Relaxed point defects in Y4Al2C5 (P2/m)

Each is one defect in a periodic cell, named by the atoms that it adds and removes. Nearby atoms may have rearranged, and its site needn't be the most stable one. Unless it was free, the lattice is the bulk crystal's, which may come from another functional.

One interstitial He atom (Al8C20HeY16), relaxed in r2SCAN with the lattice free:
45
Lattice="0 7.0994 0 0.8667 17.7484 -15.4727 -5.3118 35.4968 -15.4802" pbc="T T T"
C -3.821 44.368 -24.455
C -3.821 47.918 -24.455
Al -2.791 42.593 -24.007
Al -2.797 46.143 -24.004
Al -3.829 40.823 -22.347
Al -3.829 44.364 -22.347
C -2.789 39.044 -21.884
C -2.788 42.593 -21.887
Y -1.79 33.714 -20.035
Y -1.79 37.274 -20.035
Y -4.856 42.593 -20.018
Y -4.849 46.143 -20.041
C -3.842 37.264 -18.654
C -3.842 40.823 -18.654
C -0.742 28.395 -18.649
C -0.741 31.944 -18.604
Y -2.768 35.494 -17.29
Y -2.783 31.944 -17.244
C -1.604 26.585 -15.698
C -1.604 30.205 -15.698
He 0.856 17.746 -15.374
C -2.797 30.134 -15.185
C -2.797 33.754 -15.185
Y -1.629 24.845 -13.593
Y -1.613 28.395 -13.637
Y -4.633 33.68 -13.526
Y -4.633 37.308 -13.526
C -3.654 28.395 -12.276
C -0.553 19.515 -12.229
C -0.553 23.075 -12.229
C -3.653 31.944 -12.229
Y 0.46 17.746 -10.863
Y 0.454 14.196 -10.839
Y -2.604 23.065 -10.846
Y -2.604 26.625 -10.846
C -1.607 17.746 -8.994
C -1.606 21.295 -8.997
Al -0.566 15.975 -8.534
Al -0.566 19.516 -8.534
Al -1.598 14.196 -6.878
Al -1.603 17.746 -6.875
C -0.574 12.421 -6.425
C -0.574 15.971 -6.425
Y -0.628 5.283 -1.88
Y -0.628 8.91 -1.88
